Relaxed structures from a DFT study of Nb on W's site beside N on Se's site in free-standing monolayer 2H-WSe2

They can include metastable forms and reference structures, such as a clean host or a free molecule. Learned potentials proposed many of the starting structures, and made any amorphous part.

A slab (NNbSe71W35, charge +2), relaxed in r2SCAN+rVV10:
108
Lattice="19.7951 0 0 -9.8975 17.143 0 0 0 19" pbc="T T F"
Se 0 1.955 7.661
Se -1.66 4.796 7.938
Se 1.66 4.794 7.939
Se 3.308 1.898 7.962
Se 6.604 1.899 7.992
Se 9.897 1.911 8.004
Se 13.193 1.901 7.994
Se 16.487 1.897 7.964
Se 4.951 4.766 7.983
Se 8.253 4.759 8.003
Se 11.543 4.758 8.004
Se 14.842 4.767 7.984
Se -3.305 7.633 7.981
Se 3.306 7.634 7.979
Se 6.598 7.614 8
Se 9.897 7.62 8.01
Se 13.198 7.615 8.001
Se 0 7.654 7.961
Se -4.947 10.474 8.002
Se -1.646 10.484 7.99
Se 1.647 10.483 7.99
Se 4.947 10.474 8.002
Se 8.253 10.471 8.005
Se 11.543 10.47 8.005
Se -6.57 13.309 7.987
Se -3.291 13.326 7.997
Se 0 13.337 7.997
Se 3.292 13.327 7.997
Se 6.57 13.308 7.987
Se 9.897 13.346 8.003
Se -8.206 16.157 7.965
Se -4.914 16.181 7.975
Se -1.635 16.187 7.996
Se 1.636 16.186 7.996
Se 4.913 16.18 7.976
Se 8.207 16.159 7.967
W -1.532 2.833 9.538
W 1.531 2.829 9.539
Nb 0.002 0.143 9.59
W 4.937 2.855 9.64
W 14.862 2.855 9.642
W -3.292 5.721 9.634
W 0 5.735 9.604
W 3.29 5.723 9.632
W -1.651 8.573 9.649
W 1.651 8.571 9.649
W -8.204 14.27 9.649
W 8.203 14.271 9.65
W -6.574 17.131 9.627
W 6.571 17.129 9.629
W 9.898 0.005 9.669
W 8.239 2.854 9.669
W 11.555 2.853 9.67
W 6.595 5.706 9.664
W 9.898 5.714 9.674
W 13.199 5.708 9.665
W -4.944 8.569 9.666
W 4.945 8.568 9.665
W 8.239 8.567 9.673
W 11.556 8.566 9.674
W -3.289 11.422 9.666
W 0.001 11.433 9.663
W 3.289 11.423 9.666
W 6.601 11.421 9.669
W 9.898 11.442 9.67
W 13.194 11.422 9.669
W -4.939 14.289 9.659
W -1.65 14.284 9.666
W 1.649 14.283 9.667
W 4.942 14.289 9.66
W -3.286 17.136 9.658
W 3.286 17.137 9.66
N -0.003 1.965 10.449
Se 3.213 1.908 11.252
Se 6.575 1.901 11.324
Se 9.897 1.91 11.337
Se 13.221 1.902 11.325
Se 16.584 1.907 11.253
Se -1.609 4.717 11.253
Se 1.61 4.716 11.251
Se 4.92 4.756 11.312
Se 8.243 4.757 11.337
Se 11.552 4.756 11.338
Se 14.873 4.756 11.314
Se -3.286 7.608 11.322
Se 0 7.61 11.307
Se 3.287 7.609 11.322
Se 6.588 7.608 11.337
Se 9.897 7.62 11.339
Se 13.208 7.61 11.338
Se -4.943 10.472 11.333
Se -1.642 10.468 11.33
Se 1.643 10.467 11.33
Se 4.943 10.472 11.333
Se 8.252 10.476 11.338
Se 11.544 10.476 11.338
Se -6.576 13.328 11.335
Se -3.297 13.329 11.332
Se 0 13.333 11.335
Se 3.298 13.33 11.332
Se 6.577 13.326 11.336
Se 9.897 13.365 11.312
Se -8.236 16.213 11.281
Se -4.94 16.197 11.322
Se -1.645 16.189 11.335
Se 1.645 16.188 11.336
Se 4.938 16.196 11.324
Se 8.237 16.214 11.281

A slab (NNbSe71W35, charge +1, net moment 1 μB), relaxed in r2SCAN+rVV10:
108
Lattice="19.7951 0 0 -9.8975 17.143 0 0 0 19" pbc="T T F"
Se 0 1.956 7.663
Se -1.661 4.795 7.94
Se 1.661 4.795 7.939
Se 3.304 1.899 7.965
Se 6.604 1.901 7.994
Se 9.898 1.909 8.004
Se 13.192 1.901 7.996
Se 16.491 1.899 7.965
Se 4.952 4.764 7.984
Se 8.251 4.76 8.004
Se 11.545 4.76 8.005
Se 14.843 4.764 7.986
Se -3.304 7.634 7.982
Se 3.304 7.635 7.981
Se 6.599 7.616 8.001
Se 9.898 7.618 8.009
Se 13.196 7.616 8.002
Se 0 7.652 7.961
Se -4.947 10.473 8.001
Se -1.648 10.484 7.991
Se 1.648 10.484 7.991
Se 4.947 10.473 8.001
Se 8.25 10.472 8.005
Se 11.545 10.472 8.005
Se -6.574 13.312 7.99
Se -3.29 13.327 7.997
Se 0 13.336 7.997
Se 3.291 13.328 7.997
Se 6.574 13.312 7.99
Se 9.898 13.341 8.002
Se -8.205 16.16 7.965
Se -4.914 16.179 7.975
Se -1.637 16.188 7.996
Se 1.638 16.188 7.997
Se 4.914 16.179 7.977
Se 8.204 16.16 7.966
W -1.53 2.833 9.54
W 1.53 2.834 9.541
Nb 0 0.136 9.589
W 4.932 2.853 9.641
W 14.863 2.853 9.642
W -3.293 5.722 9.634
W 0 5.734 9.603
W 3.294 5.723 9.633
W -1.647 8.574 9.648
W 1.648 8.573 9.648
W -8.213 14.274 9.649
W 8.213 14.273 9.649
W -6.57 17.131 9.627
W 6.571 17.132 9.628
W 9.898 0.003 9.668
W 8.242 2.855 9.668
W 11.553 2.855 9.669
W 6.594 5.708 9.663
W 9.897 5.713 9.673
W 13.202 5.708 9.665
W -4.944 8.568 9.665
W 4.944 8.568 9.664
W 8.243 8.568 9.672
W 11.552 8.569 9.672
W -6.596 11.422 9.668
W -3.292 11.424 9.664
W 0 11.431 9.661
W 3.293 11.424 9.664
W 6.597 11.422 9.668
W 9.897 11.437 9.668
W -4.939 14.286 9.658
W -1.647 14.284 9.665
W 1.648 14.285 9.666
W 4.939 14.286 9.659
W -3.289 17.137 9.658
W 3.289 17.137 9.659
N 0.001 1.958 10.446
Se 3.21 1.907 11.252
Se 6.576 1.903 11.321
Se 9.897 1.908 11.335
Se 13.22 1.902 11.323
Se 16.587 1.908 11.254
Se -1.61 4.718 11.252
Se 1.612 4.719 11.251
Se 4.922 4.754 11.311
Se 8.241 4.758 11.335
Se 11.553 4.758 11.336
Se 14.873 4.755 11.313
Se -3.285 7.61 11.32
Se 0 7.608 11.305
Se 3.286 7.61 11.319
Se 6.589 7.611 11.333
Se 9.898 7.619 11.337
Se 13.206 7.612 11.334
Se -4.942 10.471 11.332
Se -1.644 10.469 11.327
Se 1.644 10.469 11.326
Se 4.943 10.471 11.332
Se 8.249 10.477 11.335
Se 11.546 10.478 11.335
Se -6.58 13.329 11.33
Se -3.296 13.331 11.33
Se 0 13.332 11.332
Se 3.296 13.33 11.33
Se 6.58 13.329 11.331
Se 9.898 13.36 11.313
Se -8.233 16.215 11.28
Se -4.939 16.195 11.321
Se -1.647 16.189 11.333
Se 1.646 16.189 11.333
Se 4.94 16.194 11.322
Se 8.234 16.214 11.28

A slab (NNbSe71W35), relaxed in r2SCAN+rVV10:
108
Lattice="19.7951 0 0 -9.8975 17.143 0 0 0 19" pbc="T T F"
Se 0 1.957 7.661
Se -1.663 4.796 7.939
Se 1.662 4.797 7.939
Se 3.301 1.899 7.965
Se 6.605 1.903 7.997
Se 9.898 1.907 8.007
Se 13.192 1.903 7.998
Se 16.494 1.899 7.966
Se 4.952 4.762 7.986
Se 8.25 4.761 8.007
Se 11.546 4.761 8.008
Se 14.842 4.763 7.988
Se -3.303 7.635 7.985
Se 3.303 7.635 7.983
Se 6.601 7.618 8.005
Se 9.898 7.617 8.01
Se 13.195 7.618 8.006
Se 0 7.651 7.961
Se -4.946 10.472 8.001
Se -1.65 10.486 7.994
Se 1.65 10.486 7.994
Se 4.946 10.472 8.001
Se 8.248 10.474 8.007
Se 11.547 10.474 8.008
Se -6.578 13.315 7.997
Se -3.289 13.328 7.998
Se 0 13.335 7.999
Se 3.289 13.328 7.999
Se 6.578 13.315 7.997
Se 9.898 13.336 7.999
Se -8.202 16.161 7.962
Se -4.914 16.176 7.977
Se -1.639 16.189 8
Se 1.64 16.189 8
Se 4.914 16.176 7.978
Se 8.202 16.161 7.962
W -1.53 2.835 9.539
W 1.53 2.836 9.539
Nb 0.001 0.126 9.583
W 4.929 2.851 9.641
W 14.866 2.851 9.642
W -3.295 5.722 9.635
W 0 5.733 9.601
W 3.295 5.723 9.633
W -1.645 8.574 9.649
W 1.646 8.573 9.648
W -8.227 14.279 9.649
W 8.227 14.279 9.649
W -6.57 17.131 9.626
W 6.57 17.132 9.627
W 9.898 0.001 9.67
W 8.244 2.856 9.67
W 11.552 2.856 9.671
W 6.592 5.709 9.665
W 9.898 5.712 9.675
W 13.203 5.71 9.666
W -4.943 8.569 9.665
W 4.943 8.569 9.665
W 8.247 8.57 9.673
W 11.548 8.57 9.674
W -6.591 11.421 9.669
W -3.297 11.426 9.665
W 0 11.43 9.663
W 3.297 11.426 9.665
W 6.591 11.421 9.669
W 9.898 11.436 9.668
W -4.936 14.284 9.659
W -1.645 14.284 9.667
W 1.646 14.285 9.667
W 4.936 14.284 9.66
W -3.292 17.139 9.659
W 3.292 17.139 9.66
N 0.001 1.95 10.435
Se 1.613 4.72 11.249
Se 3.205 1.906 11.251
Se 6.575 1.904 11.321
Se 9.897 1.906 11.336
Se 13.221 1.903 11.322
Se 16.592 1.907 11.253
Se -1.612 4.719 11.25
Se 4.921 4.752 11.31
Se 8.24 4.759 11.335
Se 11.555 4.759 11.336
Se 14.873 4.753 11.312
Se -3.284 7.61 11.318
Se 0 7.606 11.304
Se 3.284 7.61 11.318
Se 6.591 7.613 11.332
Se 9.897 7.618 11.339
Se 13.204 7.614 11.333
Se -4.942 10.47 11.334
Se -1.646 10.47 11.325
Se 1.646 10.469 11.325
Se 4.942 10.47 11.334
Se 8.247 10.48 11.334
Se 11.548 10.48 11.334
Se -6.586 13.333 11.324
Se -3.295 13.331 11.331
Se 0 13.33 11.333
Se 3.295 13.331 11.331
Se 6.586 13.332 11.325
Se 9.898 13.356 11.316
Se -8.232 16.217 11.278
Se -4.941 16.193 11.32
Se -1.649 16.19 11.332
Se 1.649 16.19 11.333
Se 4.941 16.193 11.321
Se 8.233 16.217 11.278

A slab (NNbSe71W35, net moment 2 μB), relaxed in r2SCAN+rVV10:
108
Lattice="19.7951 0 0 -9.8975 17.143 0 0 0 19" pbc="T T F"
Se 0.001 1.951 7.663
Se -1.662 4.784 7.937
Se 1.663 4.788 7.934
Se 3.301 1.907 7.955
Se 6.6 1.904 7.994
Se 9.898 1.908 8.006
Se 13.194 1.903 7.993
Se 16.494 1.908 7.954
Se 4.956 4.767 7.981
Se 8.251 4.76 8.006
Se 11.544 4.76 8.005
Se 14.84 4.766 7.982
Se -3.303 7.63 7.981
Se 0 7.644 7.959
Se 3.303 7.63 7.982
Se 6.599 7.618 8.004
Se 9.898 7.617 8.012
Se 13.196 7.617 8.004
Se -4.948 10.474 8.003
Se -1.649 10.483 7.992
Se 1.649 10.483 7.991
Se 4.948 10.474 8.003
Se 8.249 10.471 8.005
Se 11.546 10.472 8.006
Se -6.579 13.315 7.982
Se -3.294 13.331 7.999
Se 0.001 13.336 7.998
Se 3.294 13.331 7.998
Se 6.579 13.315 7.983
Se 9.898 13.335 8.002
Se -8.217 16.162 7.952
Se -4.925 16.184 7.975
Se -1.641 16.19 7.996
Se 1.641 16.19 7.996
Se 4.928 16.185 7.977
Se 8.218 16.16 7.95
W -1.524 2.82 9.537
W 1.526 2.827 9.535
W 16.488 0.001 9.619
Nb -0.001 0.154 9.574
W 4.93 2.861 9.638
W 14.863 2.859 9.638
W -3.296 5.718 9.632
W 0.001 5.725 9.599
W 3.298 5.715 9.632
W -1.646 8.569 9.647
W 1.646 8.571 9.647
W -8.211 14.272 9.645
W 8.212 14.273 9.645
W -6.585 17.14 9.62
W 9.898 0.001 9.668
W 8.242 2.855 9.669
W 11.555 2.856 9.668
W 6.594 5.709 9.664
W 9.898 5.711 9.674
W 13.201 5.709 9.664
W -4.943 8.566 9.664
W 4.943 8.567 9.664
W 8.244 8.569 9.673
W 11.552 8.57 9.673
W -6.598 11.429 9.667
W -3.294 11.426 9.664
W 0 11.43 9.661
W 3.294 11.426 9.664
W 6.599 11.429 9.667
W 9.897 11.43 9.667
W -4.951 14.288 9.656
W -1.647 14.287 9.664
W 1.649 14.288 9.664
W 4.949 14.287 9.656
W -3.295 17.139 9.656
W 3.295 17.139 9.656
N 0.003 1.969 10.491
Se 3.201 1.915 11.251
Se 6.569 1.905 11.319
Se 9.898 1.906 11.333
Se 13.225 1.904 11.32
Se 16.593 1.917 11.253
Se -1.609 4.704 11.25
Se 1.611 4.706 11.252
Se 4.924 4.754 11.312
Se 8.241 4.757 11.335
Se 11.554 4.758 11.335
Se 14.873 4.754 11.311
Se -3.283 7.603 11.317
Se 0.001 7.597 11.301
Se 3.283 7.603 11.316
Se 6.589 7.612 11.333
Se 9.898 7.618 11.337
Se 13.207 7.612 11.333
Se -4.943 10.472 11.329
Se -1.645 10.466 11.323
Se 1.645 10.467 11.324
Se 4.944 10.473 11.329
Se 8.248 10.478 11.336
Se 11.547 10.479 11.335
Se -6.588 13.336 11.334
Se -3.301 13.336 11.325
Se 0.001 13.332 11.329
Se 3.301 13.335 11.326
Se 6.588 13.336 11.333
Se 9.898 13.359 11.305
Se -8.254 16.226 11.283
Se -4.956 16.202 11.313
Se -1.651 16.192 11.331
Se 1.652 16.192 11.331
Se 4.96 16.203 11.311
Se 8.255 16.223 11.284

A slab (NNbSe71W35), relaxed in HSE06:
108
Lattice="19.7233 0 0 -9.8616 17.0809 0 0 0 19" pbc="T T F"
Se 0.001 1.952 7.668
Se -1.656 4.779 7.936
Se 1.657 4.78 7.938
Se 3.291 1.892 7.968
Se 6.58 1.898 8
Se 9.861 1.902 8.007
Se 13.143 1.898 7.996
Se 16.434 1.892 7.963
Se 4.936 4.746 7.987
Se 8.22 4.745 8.008
Se 11.503 4.745 8.006
Se 14.788 4.747 7.983
Se -3.291 7.608 7.981
Se 0 7.624 7.958
Se 3.292 7.607 7.982
Se 6.577 7.591 8.005
Se 9.862 7.591 8.009
Se 13.146 7.592 8.004
Se -4.928 10.436 7.999
Se -1.644 10.449 7.991
Se 1.644 10.448 7.991
Se 4.929 10.435 7.998
Se 8.219 10.437 8.007
Se 11.505 10.438 8.007
Se -6.555 13.269 7.997
Se -3.277 13.281 7.998
Se 0 13.288 7.996
Se 3.276 13.28 7.996
Se 6.555 13.268 7.994
Se 9.862 13.29 7.996
Se -8.17 16.105 7.966
Se -4.893 16.118 7.978
Se -1.633 16.132 8
Se 1.632 16.132 7.998
Se 4.893 16.118 7.974
Se 8.171 16.105 7.963
W -1.526 2.826 9.534
W 1.525 2.827 9.537
Nb -0.001 0.125 9.581
W 4.91 2.843 9.64
W 14.814 2.844 9.636
W -3.284 5.701 9.627
W 0 5.713 9.595
W 3.285 5.702 9.63
W -1.639 8.543 9.642
W 1.64 8.543 9.642
W -8.199 14.229 9.645
W 8.199 14.229 9.643
W -6.541 17.07 9.626
W 6.541 17.071 9.621
W 9.862 0.002 9.666
W 8.214 2.847 9.668
W 11.509 2.847 9.666
W 6.568 5.69 9.662
W 9.862 5.693 9.671
W 13.155 5.69 9.66
W -4.925 8.539 9.659
W 4.925 8.539 9.66
W 8.218 8.54 9.669
W 11.506 8.54 9.669
W -6.566 11.381 9.664
W -3.284 11.385 9.66
W 0 11.389 9.656
W 3.285 11.385 9.659
W 6.566 11.381 9.663
W 9.862 11.397 9.664
W -4.917 14.233 9.656
W -1.639 14.234 9.662
W 1.639 14.234 9.661
W 4.918 14.233 9.653
W -3.279 17.078 9.657
W 3.279 17.078 9.654
N 0 1.937 10.424
Se 3.194 1.899 11.248
Se 16.529 1.899 11.244
Se -1.607 4.705 11.241
Se 1.606 4.706 11.242
Se 6.551 1.899 11.315
Se 9.863 1.9 11.328
Se 13.174 1.899 11.312
Se 4.904 4.738 11.306
Se 8.211 4.744 11.329
Se 11.514 4.744 11.327
Se 14.82 4.737 11.303
Se -3.272 7.582 11.307
Se 0 7.579 11.294
Se 3.272 7.583 11.309
Se 6.567 7.588 11.324
Se 9.862 7.592 11.332
Se 13.157 7.587 11.323
Se -4.923 10.432 11.325
Se -1.64 10.431 11.315
Se 1.64 10.432 11.315
Se 4.924 10.433 11.325
Se 8.217 10.444 11.326
Se 11.506 10.444 11.326
Se -6.563 13.285 11.316
Se -3.282 13.283 11.322
Se 0.001 13.282 11.324
Se 3.282 13.283 11.321
Se 6.562 13.285 11.315
Se 9.861 13.31 11.309
Se -4.92 16.133 11.315
Se -1.641 16.132 11.326
Se 1.643 16.132 11.324
Se 4.92 16.134 11.312
Se -8.199 16.158 11.269
Se 8.197 16.158 11.267

A slab (NNbSe71W35, net moment 2 μB), relaxed in HSE06:
108
Lattice="19.7233 0 0 -9.8616 17.0809 0 0 0 19" pbc="T T F"
Se 0 1.945 7.67
Se -1.656 4.771 7.935
Se 1.657 4.771 7.934
Se 3.289 1.901 7.955
Se 6.577 1.898 7.993
Se 9.862 1.902 8.005
Se 13.146 1.898 7.993
Se 16.434 1.901 7.954
Se 8.221 4.744 8.004
Se 11.503 4.744 8.004
Se 4.938 4.75 7.98
Se 14.786 4.75 7.98
Se -3.291 7.603 7.98
Se 0 7.619 7.958
Se 3.291 7.603 7.98
Se 6.576 7.59 8.002
Se 9.862 7.59 8.011
Se 13.148 7.59 8.002
Se -4.93 10.436 8.003
Se -1.643 10.447 7.99
Se 1.643 10.447 7.99
Se 4.93 10.436 8.002
Se 8.218 10.433 8.004
Se 11.505 10.433 8.004
Se -6.552 13.266 7.977
Se -3.281 13.285 7.998
Se 0 13.289 7.997
Se 3.281 13.285 7.998
Se 6.552 13.265 7.977
Se 9.862 13.287 8.006
Se -8.188 16.105 7.957
Se -4.908 16.126 7.976
Se -1.635 16.133 7.995
Se 1.635 16.133 7.995
Se 4.909 16.126 7.976
Se 8.188 16.104 7.957
W -1.52 2.816 9.534
W 1.52 2.816 9.534
W 3.302 0.003 9.617
W 16.422 0.003 9.617
Nb 0 0.163 9.575
W 4.913 2.851 9.634
W 14.81 2.851 9.634
W -3.287 5.697 9.627
W 0 5.707 9.594
W 3.287 5.697 9.627
W -1.639 8.541 9.642
W 1.64 8.541 9.642
W -8.17 14.215 9.642
W 8.171 14.215 9.642
W 9.862 0.002 9.663
W 8.213 2.847 9.664
W 11.511 2.847 9.664
W 6.57 5.689 9.659
W 9.862 5.691 9.669
W 13.154 5.689 9.659
W -4.925 8.535 9.659
W 4.925 8.535 9.659
W 8.213 8.539 9.668
W 11.51 8.539 9.668
W -6.574 11.39 9.663
W -3.282 11.386 9.659
W 0 11.389 9.656
W 3.282 11.386 9.659
W 6.575 11.39 9.662
W 9.862 11.385 9.663
W -4.934 14.235 9.652
W -1.641 14.238 9.66
W 1.641 14.238 9.66
W 4.934 14.235 9.652
W -3.282 17.077 9.652
W 3.283 17.077 9.652
N 0 1.962 10.488
Se 3.193 1.911 11.245
Se 16.531 1.911 11.246
Se -1.605 4.692 11.244
Se 1.605 4.692 11.244
Se 6.548 1.899 11.311
Se 9.862 1.9 11.325
Se 13.176 1.899 11.311
Se 4.906 4.738 11.304
Se 8.211 4.741 11.327
Se 11.513 4.742 11.327
Se 14.817 4.738 11.304
Se -3.271 7.577 11.308
Se 0 7.572 11.293
Se 3.271 7.577 11.308
Se 6.565 7.585 11.325
Se 9.862 7.591 11.329
Se 13.158 7.585 11.325
Se -4.925 10.434 11.32
Se -1.639 10.43 11.315
Se 1.639 10.43 11.315
Se 4.926 10.434 11.32
Se 8.217 10.44 11.327
Se 11.506 10.44 11.327
Se -6.56 13.286 11.33
Se -3.288 13.288 11.317
Se 0 13.285 11.321
Se 3.288 13.288 11.317
Se 6.56 13.286 11.33
Se 9.862 13.31 11.294
Se -4.938 16.143 11.305
Se -1.645 16.135 11.323
Se 1.645 16.135 11.323
Se 4.939 16.143 11.305
Se -8.223 16.165 11.274
Se 8.223 16.164 11.274

A slab (NNbSe71W35), relaxed in HSE06:
108
Lattice="19.7233 0 0 -9.8616 17.0809 0 0 0 19" pbc="T T F"
Se 0 1.952 7.667
Se -1.656 4.78 7.938
Se 1.656 4.781 7.937
Se 3.291 1.892 7.964
Se 6.58 1.898 7.999
Se 9.862 1.902 8.009
Se 13.144 1.898 7.999
Se 16.432 1.892 7.964
Se 4.936 4.747 7.985
Se 8.22 4.745 8.008
Se 11.503 4.745 8.008
Se 14.787 4.747 7.986
Se -3.292 7.608 7.983
Se 0 7.626 7.959
Se 3.292 7.609 7.983
Se 6.577 7.592 8.006
Se 9.862 7.591 8.011
Se 13.146 7.592 8.006
Se -4.928 10.435 8.001
Se -1.644 10.449 7.994
Se 1.644 10.449 7.993
Se 4.928 10.436 8
Se 8.219 10.438 8.008
Se 11.505 10.438 8.008
Se -6.553 13.268 7.997
Se -3.276 13.281 7.999
Se 0 13.288 8
Se 3.276 13.281 7.999
Se 6.553 13.268 7.996
Se 9.862 13.291 7.998
Se -8.169 16.106 7.965
Se -4.892 16.118 7.977
Se -1.632 16.132 8.001
Se 1.633 16.132 8.001
Se 4.893 16.119 7.977
Se 8.169 16.105 7.965
W -1.527 2.826 9.534
W 1.527 2.827 9.534
Nb 0 0.127 9.582
W 4.909 2.844 9.638
W 14.814 2.844 9.639
W -3.284 5.701 9.63
W 0 5.713 9.595
W 3.284 5.702 9.629
W -1.64 8.544 9.644
W 1.64 8.544 9.644
W -8.197 14.23 9.645
W 8.197 14.229 9.645
W -6.541 17.071 9.624
W 6.541 17.072 9.624
W 9.862 0.003 9.668
W 8.214 2.848 9.668
W 11.509 2.848 9.668
W 6.568 5.69 9.662
W 9.862 5.694 9.672
W 13.155 5.69 9.662
W -4.925 8.539 9.661
W 4.925 8.539 9.661
W 8.218 8.541 9.67
W 11.506 8.541 9.671
W -6.566 11.381 9.665
W -3.284 11.385 9.662
W 0 11.39 9.659
W 3.284 11.386 9.662
W 6.566 11.381 9.665
W 9.862 11.398 9.665
W -4.917 14.234 9.656
W -1.639 14.234 9.664
W 1.639 14.234 9.664
W 4.917 14.234 9.656
W -3.279 17.078 9.657
W 3.279 17.078 9.657
N 0.001 1.936 10.423
Se 3.194 1.9 11.246
Se 16.53 1.901 11.247
Se -1.606 4.704 11.241
Se 1.607 4.705 11.24
Se 6.55 1.899 11.314
Se 9.862 1.901 11.33
Se 13.174 1.899 11.314
Se 4.904 4.738 11.305
Se 8.21 4.744 11.329
Se 11.513 4.744 11.33
Se 14.82 4.738 11.305
Se -3.272 7.582 11.31
Se 0 7.578 11.296
Se 3.272 7.582 11.31
Se 6.567 7.588 11.325
Se 9.862 7.593 11.333
Se 13.157 7.588 11.326
Se -4.924 10.433 11.327
Se -1.64 10.432 11.318
Se 1.64 10.432 11.318
Se 4.924 10.433 11.327
Se 8.218 10.444 11.327
Se 11.506 10.445 11.327
Se -6.562 13.285 11.317
Se -3.282 13.284 11.324
Se 0 13.283 11.326
Se 3.282 13.284 11.324
Se 6.562 13.285 11.317
Se 9.862 13.312 11.31
Se -4.92 16.135 11.314
Se -1.642 16.133 11.327
Se 1.642 16.133 11.327
Se 4.921 16.135 11.314
Se -8.197 16.158 11.268
Se 8.197 16.158 11.268

A slab (NNbSe71W35, charge -1, net moment 1 μB), relaxed in r2SCAN+rVV10:
108
Lattice="19.7951 0 0 -9.8975 17.143 0 0 0 19" pbc="T T F"
Se 0 1.95 7.663
Se -1.662 4.785 7.935
Se 1.662 4.785 7.934
Se -8.215 16.162 7.94
Se 8.214 16.162 7.94
Se 3.296 1.907 7.954
Se 6.6 1.905 7.993
Se 9.898 1.907 8.006
Se 13.196 1.904 7.994
Se 16.499 1.907 7.955
Se 4.954 4.764 7.983
Se 8.25 4.761 8.007
Se 11.546 4.761 8.007
Se 14.841 4.764 7.984
Se -3.302 7.629 7.984
Se 0 7.642 7.962
Se 3.302 7.629 7.983
Se 6.6 7.619 8.005
Se 9.898 7.618 8.011
Se 13.196 7.619 8.006
Se -4.947 10.474 8.001
Se -1.65 10.483 7.994
Se 1.65 10.483 7.994
Se 4.947 10.474 8.001
Se 8.247 10.474 8.007
Se 11.548 10.474 8.007
Se -6.587 13.321 7.993
Se -3.293 13.33 7.997
Se 0 13.335 7.999
Se 3.293 13.33 7.998
Se 6.587 13.321 7.993
Se 9.898 13.33 7.992
Se -4.926 16.182 7.973
Se -1.643 16.19 7.998
Se 1.644 16.19 7.999
Se 4.927 16.182 7.974
W -1.526 2.826 9.537
W 1.526 2.826 9.537
Nb 0 0.13 9.562
W 4.929 2.857 9.636
W 14.866 2.857 9.638
W -3.295 5.715 9.633
W 0 5.721 9.599
W 3.295 5.715 9.632
W -1.645 8.57 9.647
W 1.645 8.57 9.647
W -8.24 14.283 9.642
W 8.24 14.283 9.643
W -6.588 17.136 9.615
W 6.588 17.136 9.616
W 9.898 0 9.667
W 8.241 2.854 9.667
W 11.554 2.854 9.668
W 6.592 5.71 9.663
W 9.898 5.712 9.674
W 13.203 5.711 9.664
W -4.941 8.569 9.664
W 4.942 8.569 9.664
W 8.246 8.57 9.673
W 11.549 8.571 9.673
W -6.592 11.427 9.667
W -3.297 11.427 9.664
W 0 11.429 9.661
W 3.297 11.427 9.664
W 6.592 11.427 9.667
W 9.898 11.433 9.666
W -4.943 14.289 9.655
W -1.647 14.285 9.664
W 1.648 14.285 9.664
W 4.944 14.288 9.655
W -3.299 17.141 9.655
W 3.299 17.141 9.656
N 0 1.956 10.475
Se 3.196 1.911 11.248
Se 16.6 1.911 11.25
Se 6.568 1.904 11.317
Se 9.897 1.905 11.331
Se 13.227 1.904 11.318
Se -1.61 4.704 11.253
Se 1.611 4.705 11.252
Se 4.922 4.751 11.309
Se 8.239 4.758 11.332
Se 11.556 4.758 11.333
Se 14.873 4.751 11.31
Se -3.282 7.603 11.316
Se 0 7.595 11.3
Se 3.283 7.603 11.316
Se 6.589 7.614 11.331
Se 9.898 7.618 11.337
Se 13.206 7.614 11.331
Se -4.943 10.473 11.331
Se -1.646 10.468 11.322
Se 1.646 10.467 11.322
Se 4.943 10.473 11.331
Se 8.247 10.482 11.332
Se 11.549 10.482 11.332
Se -6.597 13.343 11.32
Se -3.301 13.336 11.326
Se 0 13.332 11.329
Se 3.301 13.335 11.326
Se 6.598 13.343 11.321
Se 9.898 13.356 11.313
Se -8.252 16.229 11.282
Se -4.96 16.202 11.31
Se -1.654 16.193 11.327
Se 1.654 16.192 11.328
Se 4.96 16.201 11.311
Se 8.253 16.229 11.282
